Relaxed surfaces of TiNi2O4 (Cmmm)

Miller indices refer to the conventional cell with roughly a = 5.9 Å, b = 8.2 Å, c = 3.0 Å. A slab's termination, or an adsorbate's site, needn't be the most stable one. Unless it was free, the lattice is the bulk crystal's, which may come from another functional.

A (201) slab (10 Ni, 20 O and 5 Ti atoms), relaxed in r2SCAN with the first 20 atoms held:
35
Lattice="5.8908 0 0 -0.0152 5.8908 0 0 0 23.2667" pbc="T T F"
O 4.329 4.34 5.978
O 1.639 1.643 6.338
O 4.332 1.641 6.286
Ni 5.881 3.101 6.282
O 1.629 4.335 6.286
Ni 3.086 5.888 6.282
Ti 3.088 3.096 6.465
Ti 1.417 1.421 8.212
O 2.877 0.115 8.315
Ni 4.419 1.507 8.328
O 0.108 2.877 8.315
O 2.883 2.891 8.295
Ni 1.495 4.423 8.328
O 0.084 0.084 8.409
O 1.382 1.386 10.26
Ti 0 0 10.383
Ni 2.945 0 10.383
O 4.505 1.382 10.383
Ni -0.008 2.945 10.383
O 1.37 4.509 10.383
O 4.519 4.53 10.572
Ni 4.389 1.486 12.445
Ni 1.474 4.393 12.445
O 5.821 5.836 12.374
O 3.013 3.021 12.494
O 5.778 3.03 12.465
O 3.015 5.786 12.465
Ti 4.496 4.508 12.607
Ti 2.804 2.811 14.318
Ni 2.795 0.019 14.497
O 4.26 1.566 14.489
Ni 0.012 2.795 14.497
O 1.555 4.264 14.489
O 4.251 4.262 14.467
O 1.561 1.565 14.805

A (201) slab with H2O added as an adsorbate (2 H, 20 Ni, 41 O and 10 Ti atoms), relaxed in r2SCAN with the first 40 atoms held:
73
Lattice="5.8755 5.8908 0 -5.906 5.8908 0 0 0 23.2667" pbc="T T F"
O -1.562 4.34 5.978
O 4.329 4.34 5.978
O -1.559 1.641 6.286
O 1.639 1.643 6.338
Ni -0.01 3.101 6.282
O -4.262 4.335 6.286
O 1.629 4.335 6.286
Ni -2.805 5.888 6.282
Ni 3.086 5.888 6.282
O -1.574 7.532 6.286
O 1.624 7.534 6.338
Ni -0.025 8.992 6.282
Ti -2.803 3.096 6.465
Ti 3.088 3.096 6.465
Ti 1.417 1.421 8.212
Ti 1.402 7.311 8.212
Ni -1.472 1.507 8.328
O 0.108 2.877 8.315
O 2.883 2.891 8.295
Ni -4.396 4.423 8.328
Ni 1.495 4.423 8.328
O -3.029 6.006 8.315
O 2.862 6.006 8.315
Ni -1.487 7.397 8.328
O 0.093 8.768 8.315
O 2.868 8.782 8.295
O 0.084 0.084 8.409
O 0.068 5.975 8.409
O 1.382 1.386 10.26
O 1.367 7.277 10.26
Ti 0 0 10.383
O -1.386 1.382 10.383
Ni -0.008 2.945 10.383
O -4.52 4.509 10.383
O 1.37 4.509 10.383
Ni -2.961 5.891 10.383
Ti -0.015 5.891 10.383
Ni 2.93 5.891 10.383
O -1.401 7.273 10.383
Ni -0.023 8.836 10.383
O -1.373 4.529 10.57
O 4.515 4.529 10.567
Ni 1.473 4.398 12.444
O -0.073 5.835 12.376
Ni -1.516 7.376 12.446
Ni 4.376 7.371 12.441
O -0.087 11.719 12.374
O -2.887 3.014 12.485
O -0.115 3.029 12.456
O 3.005 3.02 12.489
O -2.88 5.779 12.46
O 3.015 5.787 12.459
O -0.129 8.918 12.483
Ni 1.453 10.28 12.455
Ti -1.395 4.507 12.597
Ti -1.41 10.381 12.59
Ti 2.793 2.812 14.314
Ti 2.795 8.697 14.304
Ni 0.009 2.802 14.489
O -1.637 4.248 14.461
O 1.541 4.265 14.488
O 4.22 4.281 14.462
Ni -3.112 5.921 14.487
Ni 2.8 5.901 14.494
O -1.675 7.445 14.476
O 4.258 7.459 14.483
O 1.561 10.163 14.518
Ni -0.051 8.737 14.584
O 1.547 1.569 14.814
O 1.589 7.442 14.876
H 0.699 8.054 16.652
O 0.01 8.741 16.653
H 0.468 9.57 16.843

A (201) slab with H2O added as an adsorbate (2 H, 20 Ni, 41 O and 10 Ti atoms), relaxed in r2SCAN with the first 40 atoms held:
73
Lattice="5.8755 5.8908 0 -5.906 5.8908 0 0 0 23.2667" pbc="T T F"
O -1.562 4.34 5.978
O 4.329 4.34 5.978
O -1.559 1.641 6.286
O 1.639 1.643 6.338
Ni -0.01 3.101 6.282
O -4.262 4.335 6.286
O 1.629 4.335 6.286
Ni -2.805 5.888 6.282
Ni 3.086 5.888 6.282
O -1.574 7.532 6.286
O 1.624 7.534 6.338
Ni -0.025 8.992 6.282
Ti -2.803 3.096 6.465
Ti 3.088 3.096 6.465
Ti 1.417 1.421 8.212
Ti 1.402 7.311 8.212
Ni -1.472 1.507 8.328
O 0.108 2.877 8.315
O 2.883 2.891 8.295
Ni -4.396 4.423 8.328
Ni 1.495 4.423 8.328
O -3.029 6.006 8.315
O 2.862 6.006 8.315
Ni -1.487 7.397 8.328
O 0.093 8.768 8.315
O 2.868 8.782 8.295
O 0.084 0.084 8.409
O 0.068 5.975 8.409
O 1.382 1.386 10.26
O 1.367 7.277 10.26
Ti 0 0 10.383
O -1.386 1.382 10.383
Ni -0.008 2.945 10.383
O -4.52 4.509 10.383
O 1.37 4.509 10.383
Ni -2.961 5.891 10.383
Ti -0.015 5.891 10.383
Ni 2.93 5.891 10.383
O -1.401 7.273 10.383
Ni -0.023 8.836 10.383
O -1.375 4.527 10.573
O 4.518 4.53 10.566
Ni 1.49 4.38 12.446
O -0.069 5.836 12.371
Ni -1.53 7.391 12.45
Ni 4.388 7.37 12.442
Ni 1.454 10.295 12.44
O -0.086 11.724 12.367
O -2.874 3.022 12.488
O -0.108 3.03 12.466
O -2.874 5.788 12.461
O 3.019 5.796 12.461
O -0.119 8.925 12.458
Ti -1.387 4.513 12.587
Ti 4.475 4.488 12.622
O -2.869 8.933 12.594
Ti 2.804 8.714 14.305
Ni 0.008 2.81 14.489
Ti 2.796 2.819 14.478
O -1.637 4.267 14.464
O 1.556 4.282 14.48
O 4.317 4.337 14.489
Ni -3.099 5.903 14.478
Ni 2.781 5.932 14.479
O -1.628 7.459 14.487
O 4.252 7.467 14.496
Ni 0.025 8.679 14.464
O 1.549 10.158 14.493
O -4.354 7.439 14.804
O 1.555 7.464 14.818
H -1.931 9.735 16.427
O -2.634 9.099 16.645
H -2.192 8.331 17.023

A (201) slab with NH3 added as an adsorbate (3 H, 1 N, 20 Ni, 40 O and 10 Ti atoms), relaxed in r2SCAN with the first 40 atoms held:
74
Lattice="5.8755 5.8908 0 -5.906 5.8908 0 0 0 23.2667" pbc="T T F"
O -1.562 4.34 5.978
O 4.329 4.34 5.978
O -1.559 1.641 6.286
O 1.639 1.643 6.338
Ni -0.01 3.101 6.282
O -4.262 4.335 6.286
O 1.629 4.335 6.286
Ni -2.805 5.888 6.282
Ni 3.086 5.888 6.282
O -1.574 7.532 6.286
O 1.624 7.534 6.338
Ni -0.025 8.992 6.282
Ti -2.803 3.096 6.465
Ti 3.088 3.096 6.465
Ti 1.417 1.421 8.212
Ti 1.402 7.311 8.212
Ni -1.472 1.507 8.328
O 0.108 2.877 8.315
O 2.883 2.891 8.295
Ni -4.396 4.423 8.328
Ni 1.495 4.423 8.328
O -3.029 6.006 8.315
O 2.862 6.006 8.315
Ni -1.487 7.397 8.328
O 0.093 8.768 8.315
O 2.868 8.782 8.295
O 0.084 0.084 8.409
O 0.068 5.975 8.409
O 1.382 1.386 10.26
O 1.367 7.277 10.26
Ti 0 0 10.383
O -1.386 1.382 10.383
Ni -0.008 2.945 10.383
O -4.52 4.509 10.383
O 1.37 4.509 10.383
Ni -2.961 5.891 10.383
Ti -0.015 5.891 10.383
Ni 2.93 5.891 10.383
O -1.401 7.273 10.383
Ni -0.023 8.836 10.383
O -1.373 4.528 10.571
O 4.518 4.531 10.568
O -0.072 5.828 12.377
O 5.817 5.835 12.375
Ni -1.518 7.371 12.44
Ni 1.454 10.291 12.438
O -2.887 3.015 12.471
O -0.115 3.025 12.493
O 3.007 3.017 12.478
Ni 1.469 4.387 12.454
O -2.874 5.781 12.451
O 3.013 5.783 12.459
Ni 4.382 7.375 12.455
O -0.13 8.919 12.452
Ti -1.385 4.487 12.593
Ti 4.493 4.504 12.6
Ti 2.797 2.804 14.3
Ti 2.76 8.705 14.287
O -1.7 4.28 14.465
O 1.582 4.279 14.509
Ni -3.101 5.902 14.476
Ni 2.766 5.925 14.482
O 4.195 7.447 14.499
O -1.638 7.459 14.483
Ni -0.017 8.693 14.484
O -1.647 10.139 14.46
O 1.511 10.153 14.483
Ni -0.029 2.839 14.634
O -4.306 7.433 14.833
O 1.521 7.463 14.827
N -0.075 2.94 16.658
H 0.622 2.278 16.982
H 0.175 3.873 16.967
H -0.97 2.688 17.057

A (201) slab with NH3 added as an adsorbate (3 H, 1 N, 20 Ni, 40 O and 10 Ti atoms), relaxed in r2SCAN with the first 40 atoms held:
74
Lattice="5.8755 5.8908 0 -5.906 5.8908 0 0 0 23.2667" pbc="T T F"
O -1.562 4.34 5.978
O 4.329 4.34 5.978
O -1.559 1.641 6.286
O 1.639 1.643 6.338
Ni -0.01 3.101 6.282
O -4.262 4.335 6.286
O 1.629 4.335 6.286
Ni -2.805 5.888 6.282
Ni 3.086 5.888 6.282
O -1.574 7.532 6.286
O 1.624 7.534 6.338
Ni -0.025 8.992 6.282
Ti -2.803 3.096 6.465
Ti 3.088 3.096 6.465
Ti 1.417 1.421 8.212
Ti 1.402 7.311 8.212
Ni -1.472 1.507 8.328
O 0.108 2.877 8.315
O 2.883 2.891 8.295
Ni -4.396 4.423 8.328
Ni 1.495 4.423 8.328
O -3.029 6.006 8.315
O 2.862 6.006 8.315
Ni -1.487 7.397 8.328
O 0.093 8.768 8.315
O 2.868 8.782 8.295
O 0.084 0.084 8.409
O 0.068 5.975 8.409
O 1.382 1.386 10.26
O 1.367 7.277 10.26
Ti 0 0 10.383
O -1.386 1.382 10.383
Ni -0.008 2.945 10.383
O -4.52 4.509 10.383
O 1.37 4.509 10.383
Ni -2.961 5.891 10.383
Ti -0.015 5.891 10.383
Ni 2.93 5.891 10.383
O -1.401 7.273 10.383
Ni -0.023 8.836 10.383
O -1.376 4.526 10.574
O 4.518 4.529 10.557
Ni 1.492 4.379 12.45
O -0.072 5.835 12.372
O 5.817 5.832 12.362
Ni 4.388 7.367 12.44
Ni 1.449 10.299 12.44
O -2.877 3.022 12.486
O -0.109 3.031 12.463
O -2.875 5.79 12.463
O 3.016 5.799 12.459
Ni -1.532 7.394 12.45
O -0.115 8.922 12.459
O 3.038 3.047 12.594
Ti -1.389 4.514 12.585
Ti 4.464 4.476 12.615
Ti 2.801 8.716 14.301
Ni 0.008 2.802 14.475
Ti 2.816 2.826 14.503
O -1.637 4.263 14.465
O 1.554 4.284 14.493
O 4.32 4.331 14.476
Ni -3.105 5.909 14.474
Ni 2.786 5.933 14.472
O -1.63 7.456 14.492
O 4.25 7.467 14.498
Ni 0.017 8.694 14.472
O 1.549 10.163 14.497
O 1.551 1.558 14.823
O 1.557 7.468 14.832
N 3.125 3.141 16.735
H 3.835 3.857 16.844
H 2.275 3.456 17.188
H -2.464 8.189 17.198

A (201) slab (20 Ni, 40 O and 10 Ti atoms), relaxed in r2SCAN with the first 40 atoms held:
70
Lattice="5.8755 5.8908 0 -5.906 5.8908 0 0 0 23.2667" pbc="T T F"
O -1.562 4.34 5.978
O 4.329 4.34 5.978
O -1.559 1.641 6.286
O 1.639 1.643 6.338
Ni -0.01 3.101 6.282
O -4.262 4.335 6.286
O 1.629 4.335 6.286
Ni -2.805 5.888 6.282
Ni 3.086 5.888 6.282
O -1.574 7.532 6.286
O 1.624 7.534 6.338
Ni -0.025 8.992 6.282
Ti -2.803 3.096 6.465
Ti 3.088 3.096 6.465
Ti 1.417 1.421 8.212
Ti 1.402 7.311 8.212
Ni -1.472 1.507 8.328
O 0.108 2.877 8.315
O 2.883 2.891 8.295
Ni -4.396 4.423 8.328
Ni 1.495 4.423 8.328
O -3.029 6.006 8.315
O 2.862 6.006 8.315
Ni -1.487 7.397 8.328
O 0.093 8.768 8.315
O 2.868 8.782 8.295
O 0.084 0.084 8.409
O 0.068 5.975 8.409
O 1.382 1.386 10.26
O 1.367 7.277 10.26
Ti 0 0 10.383
O -1.386 1.382 10.383
Ni -0.008 2.945 10.383
O -4.52 4.509 10.383
O 1.37 4.509 10.383
Ni -2.961 5.891 10.383
Ti -0.015 5.891 10.383
Ni 2.93 5.891 10.383
O -1.401 7.273 10.383
Ni -0.023 8.836 10.383
O -1.372 4.53 10.573
O 4.519 4.53 10.571
Ni 1.474 4.394 12.445
O -0.07 5.836 12.374
O 5.82 5.836 12.374
Ni -1.518 7.377 12.445
Ni 4.374 7.377 12.445
Ni 1.459 10.285 12.445
O -2.877 3.022 12.493
O -0.113 3.031 12.465
O 3.011 3.021 12.494
O -2.876 5.786 12.464
O 3.015 5.786 12.465
O -0.129 8.921 12.464
Ti -1.394 4.509 12.607
Ti 4.496 4.509 12.607
Ti 2.803 2.813 14.319
Ti 2.789 8.702 14.318
Ni 0.01 2.794 14.496
O -1.64 4.262 14.468
O 1.555 4.265 14.49
O 4.251 4.263 14.467
Ni -3.113 5.91 14.496
Ni 2.78 5.91 14.497
O -1.648 7.457 14.489
O 4.245 7.456 14.489
Ni -0.004 8.686 14.497
O 1.539 10.155 14.489
O 1.56 1.566 14.806
O 1.546 7.456 14.807
